Relaxed structures: I4/m Ga2Te5(101) on P-3m1 SrZn2As2(10-11)

3 cells of Ga2Te5(101) on 4 of SrZn2As2(10-11), with [010] along [2-1-1-3]; the film is strained by +4.5% and +2.8% in the plane and −1.7% along its normal. The learned potential PET-MAD placed the film on the substrate, for up to three pairs of terminations. DFT then relaxed up to 6 Å on each side of the interface, with the rest of the substrate held and the rest of the film rigid, and the same atoms of each slab alone.

The interface (56 As, 30 Ga, 28 Sr, 75 Te and 56 Zn atoms), relaxed in r2SCAN+rVV10:
245
Lattice="2.1011 8.1093 0 -14.7078 8.1093 0 0 0 60.48" pbc="T T F"
Zn -4.205 2.88 6.66
Zn -0.003 2.88 6.66
Zn -10.509 10.989 6.66
Zn -6.307 10.989 6.66
As -6.308 4.111 6.815
As -2.105 4.111 6.815
As -12.611 12.22 6.815
As -8.409 12.22 6.815
Sr -8.413 6.382 6.998
Sr -4.211 6.382 6.998
Sr -0.009 6.382 6.998
Sr -10.514 14.491 6.998
As -0.008 0.538 7.196
As -10.514 8.648 7.196
As -6.312 8.648 7.196
As -2.109 8.648 7.196
Zn -2.107 1.651 8.119
Zn -12.613 9.76 8.119
Zn -8.41 9.76 8.119
Zn -4.208 9.76 8.119
Zn -6.302 4.517 9.334
Zn -2.1 4.517 9.334
Zn -12.605 12.626 9.334
Zn -8.403 12.626 9.334
As -8.407 5.735 10.071
As -4.205 5.735 10.071
As -0.003 5.735 10.071
As -10.508 13.845 10.071
Sr -10.511 8.035 10.303
Sr -6.309 8.035 10.303
Sr -2.107 8.035 10.303
Sr -12.612 16.145 10.303
As -2.104 2.232 10.538
As -12.61 10.341 10.538
As -8.408 10.341 10.538
As -4.206 10.341 10.538
Zn -4.202 3.435 11.253
Zn 0 3.435 11.253
Zn -10.506 11.545 11.253
Zn -6.303 11.545 11.253
Zn -8.405 6.194 12.583
Zn -4.202 6.194 12.583
Zn 0 6.194 12.583
Zn -10.506 14.303 12.583
As -10.506 7.382 13.344
As -6.303 7.382 13.344
As -2.101 7.382 13.344
As -12.607 15.491 13.344
Sr -2.101 1.576 13.544
Sr -12.607 9.686 13.544
Sr -8.405 9.686 13.544
Sr -4.202 9.686 13.544
As -4.202 3.881 13.745
As 0 3.88 13.745
As -10.506 11.99 13.745
As -6.303 11.99 13.745
Zn -6.303 5.069 14.505
Zn -2.101 5.069 14.505
Zn -12.607 13.178 14.505
Zn -8.404 13.178 14.505
Zn -10.506 7.827 15.835
Zn -6.303 7.827 15.835
Zn -2.101 7.827 15.835
Zn -12.607 15.936 15.835
As -12.607 9.015 16.596
As -8.405 9.015 16.596
As -4.202 9.015 16.596
As 0 9.015 16.596
Sr -4.202 3.21 16.796
Sr 0 3.21 16.796
Sr -10.506 11.319 16.796
Sr -6.303 11.319 16.796
As -6.303 5.514 16.997
As -2.101 5.514 16.997
As -12.607 13.623 16.997
As -8.405 13.623 16.997
Zn -8.405 6.702 17.758
Zn -4.202 6.702 17.758
Zn 0 6.702 17.758
Zn -10.506 14.811 17.758
Zn -2.101 1.351 19.087
Zn -12.607 9.46 19.087
Zn -8.405 9.46 19.087
Zn -4.202 9.46 19.087
As -4.202 2.539 19.848
As 0 2.539 19.848
As -10.506 10.648 19.848
As -6.303 10.648 19.848
Sr -6.303 4.843 20.049
Sr -2.101 4.843 20.049
Sr -12.607 12.952 20.049
Sr -8.405 12.952 20.049
As -12.607 7.147 20.249
As -8.405 7.147 20.249
As -4.202 7.147 20.249
As 0 7.147 20.249
Zn 0 0.226 21.01
Zn -10.506 8.335 21.01
Zn -6.303 8.335 21.01
Zn -2.101 8.335 21.01
Zn -4.202 2.984 22.339
Zn 0 2.984 22.339
Zn -10.506 11.093 22.339
Zn -6.303 11.093 22.339
As -2.101 4.194 23.04
As -6.306 4.183 23.063
As -12.602 12.283 23.062
As -8.407 12.291 23.073
Sr -8.405 6.5 23.303
Sr -4.197 6.497 23.294
Sr 0.005 6.495 23.287
Sr -10.511 14.61 23.306
As -0.01 0.671 23.524
As -10.506 8.778 23.525
As -6.292 8.773 23.514
As -2.093 8.789 23.507
Zn -2.094 1.889 24.239
Zn -12.621 9.965 24.224
Zn -8.39 9.961 24.229
Zn -4.197 9.974 24.248
Zn -2.086 4.729 25.476
Zn -6.29 4.77 25.48
Zn -12.594 12.863 25.49
Zn -8.445 12.869 25.506
As 0.015 5.858 26.344
As -8.422 5.85 26.411
As -4.176 5.878 26.387
As -10.529 14.011 26.4
Sr -2.072 8.169 26.61
Sr -0.039 0.053 26.748
As -2.103 2.352 26.719
Sr -10.527 8.133 26.707
Sr -6.285 8.138 26.708
As -12.633 10.41 26.709
As -8.393 10.384 26.7
As -4.189 10.412 26.737
Zn -4.203 3.536 26.933
Zn -6.307 11.595 26.909
Zn -0.001 3.55 27.029
Zn -10.496 11.68 26.991
Te -6.48 5.632 29.167
Te -0.321 7.549 29.523
Te -10.645 10.623 29.496
Te -0.359 3.519 30.279
Te -10.858 6.205 30.326
Te -4.52 8.953 30.383
Ga -8.285 6.341 30.832
Ga -1.915 9.018 30.91
Ga -12.507 11.735 30.87
Te -0.173 0.521 31.012
Te -4.476 6.15 31.109
Te -8.528 11.335 31.235
Te -3.846 3.143 32.216
Te -8.114 8.526 32.346
Te -12.273 13.89 32.307
Ga -0.13 5.077 32.518
Ga -10.64 7.728 32.505
Ga -4.251 10.529 32.576
Te -12.436 9.636 32.834
Te -7.973 4.44 32.984
Te -1.729 7.084 33.011
Te -0.591 3.745 34.785
Te -11.096 6.448 34.785
Te -4.793 9.151 34.785
Ga -2.34 5.716 35.159
Ga -12.845 8.419 35.159
Ga -6.542 11.123 35.159
Te -4.844 4.866 35.505
Te 1.46 7.569 35.505
Te -9.046 10.272 35.505
Te -8.701 7.361 36.447
Te -2.397 10.064 36.447
Te -12.903 12.767 36.447
Te -2.052 7.152 37.372
Te -12.557 9.855 37.372
Te -6.254 12.558 37.372
Ga -0.355 0.889 37.722
Ga -4.558 6.295 37.722
Ga -8.76 11.701 37.722
Te -2.102 2.861 38.092
Te -6.304 8.268 38.092
Te -10.506 13.674 38.092
Te -5.033 4.888 39.912
Te 1.27 7.591 39.912
Te -9.235 10.294 39.912
Ga -2.579 1.453 40.285
Ga -6.782 6.859 40.285
Ga -10.984 12.265 40.285
Te -9.286 6.009 40.632
Te -2.983 8.712 40.632
Te -13.488 11.415 40.632
Te -2.638 5.801 41.573
Te -13.143 8.504 41.573
Te -6.84 11.207 41.573
Te -2.292 2.889 42.498
Te -6.494 8.295 42.498
Te -10.696 13.701 42.498
Ga -9 7.438 42.848
Ga -2.696 10.141 42.848
Ga -13.202 12.844 42.848
Te -6.544 4.004 43.219
Te -0.24 6.707 43.219
Te -10.746 9.411 43.219
Te -9.475 6.031 45.038
Te -3.172 8.734 45.038
Te -13.677 11.437 45.038
Ga -0.718 5.299 45.412
Ga -11.224 8.002 45.412
Ga -4.92 10.705 45.412
Te -3.223 4.449 45.758
Te -7.425 9.855 45.758
Te -11.627 15.261 45.758
Te -7.08 6.944 46.699
Te -0.776 9.647 46.699
Te -11.282 12.35 46.699
Te -6.734 4.032 47.624
Te -0.431 6.735 47.624
Te -10.936 9.438 47.624
Ga -2.936 5.878 47.975
Ga -13.442 8.581 47.975
Ga -7.138 11.284 47.975
Te -0.48 2.444 48.345
Te -4.683 7.851 48.345
Te -8.885 13.257 48.345
Te -3.453 4.642 50.263
Te -7.656 10.048 50.263
Te -11.858 15.454 50.263
Ga -1 1.154 50.6
Ga -5.202 6.56 50.6
Ga -9.404 11.966 50.6
Te -7.71 5.814 50.885
Te -1.407 8.517 50.885
Te -11.912 11.22 50.885
Te -0.832 5.6 52.104
Te -11.338 8.303 52.104
Te -5.035 11.006 52.104
Ga -3.331 2.618 52.261
Ga -7.534 8.024 52.261
Ga -11.736 13.43 52.261
Te -0.751 2.708 52.786
Te -4.953 8.114 52.786
Te -9.155 13.52 52.786
Te -5.066 3.608 53.829
Te 1.238 6.311 53.829
Te -9.268 9.014 53.829

The strained slab of I4/m Ga2Te5(101) alone (30 Ga and 75 Te atoms), relaxed in r2SCAN+rVV10:
105
Lattice="2.1011 8.1093 0 -14.7078 8.1093 0 0 0 38.4" pbc="T T F"
Te -6.522 5.349 6.946
Te -0.218 8.051 6.944
Te -10.726 10.754 6.945
Te -0.335 3.531 7.978
Te -10.838 6.236 7.979
Te -4.534 8.939 7.978
Ga -8.258 6.357 8.485
Ga -1.955 9.059 8.483
Ga -12.463 11.763 8.484
Te -0.251 0.651 8.682
Te -4.452 6.058 8.682
Te -8.655 11.464 8.681
Te -3.885 3.114 9.92
Te -8.088 8.521 9.921
Te -12.29 13.927 9.921
Ga -0.103 5.08 10.169
Ga -10.609 7.786 10.17
Ga -4.304 10.488 10.169
Te -1.829 7.016 10.526
Te -12.337 9.721 10.527
Te -6.032 12.423 10.526
Te -0.606 3.776 12.421
Te -11.111 6.479 12.421
Te -4.808 9.183 12.421
Ga -2.354 5.748 12.795
Ga -12.86 8.451 12.795
Ga -6.557 11.154 12.795
Te -4.859 4.897 13.141
Te 1.445 7.6 13.141
Te -9.061 10.303 13.141
Te -8.716 7.392 14.083
Te -2.412 10.095 14.083
Te -12.918 12.798 14.083
Te -2.067 7.183 15.008
Te -12.572 9.886 15.008
Te -6.269 12.589 15.008
Ga -0.37 0.92 15.358
Ga -4.572 6.326 15.358
Ga -8.775 11.733 15.358
Te -2.116 2.893 15.728
Te -6.319 8.299 15.728
Te -10.521 13.705 15.728
Te -5.048 4.919 17.548
Te 1.256 7.622 17.548
Te -9.25 10.326 17.548
Ga -2.594 1.484 17.921
Ga -6.797 6.891 17.921
Ga -10.999 12.297 17.921
Te -9.301 6.04 18.267
Te -2.998 8.743 18.267
Te -13.503 11.447 18.267
Te -2.652 5.832 19.209
Te -13.158 8.535 19.209
Te -6.855 11.238 19.209
Te -2.307 2.92 20.134
Te -6.509 8.326 20.134
Te -10.711 13.732 20.134
Ga -9.015 7.469 20.484
Ga -2.711 10.172 20.484
Ga -13.217 12.876 20.484
Te -6.559 4.036 20.855
Te -0.255 6.739 20.855
Te -10.761 9.442 20.855
Te -9.49 6.062 22.674
Te -3.187 8.765 22.674
Te -13.692 11.469 22.674
Ga -0.733 5.331 23.047
Ga -11.239 8.034 23.047
Ga -4.935 10.737 23.047
Te -3.237 4.48 23.394
Te -7.44 9.886 23.394
Te -11.642 15.293 23.394
Te -7.095 6.975 24.335
Te -0.791 9.678 24.335
Te -11.297 12.381 24.335
Te -6.749 4.063 25.26
Te -0.446 6.766 25.26
Te -10.951 9.469 25.26
Ga -2.951 5.909 25.61
Ga -13.457 8.612 25.61
Ga -7.153 11.315 25.61
Te -0.495 2.476 25.981
Te -4.698 7.882 25.981
Te -8.9 13.288 25.981
Te -3.468 4.673 27.899
Te -7.67 10.079 27.899
Te -11.873 15.486 27.899
Ga -1.015 1.185 28.235
Ga -5.217 6.592 28.235
Ga -9.419 11.998 28.235
Te -7.725 5.846 28.521
Te -1.422 8.549 28.521
Te -11.927 11.252 28.521
Te -0.847 5.631 29.74
Te -11.353 8.334 29.74
Te -5.05 11.037 29.74
Ga -3.346 2.649 29.897
Ga -7.549 8.055 29.897
Ga -11.751 13.462 29.897
Te -0.766 2.739 30.422
Te -4.968 8.146 30.422
Te -9.17 13.552 30.422
Te -5.081 3.639 31.465
Te 1.223 6.342 31.465
Te -9.283 9.045 31.465
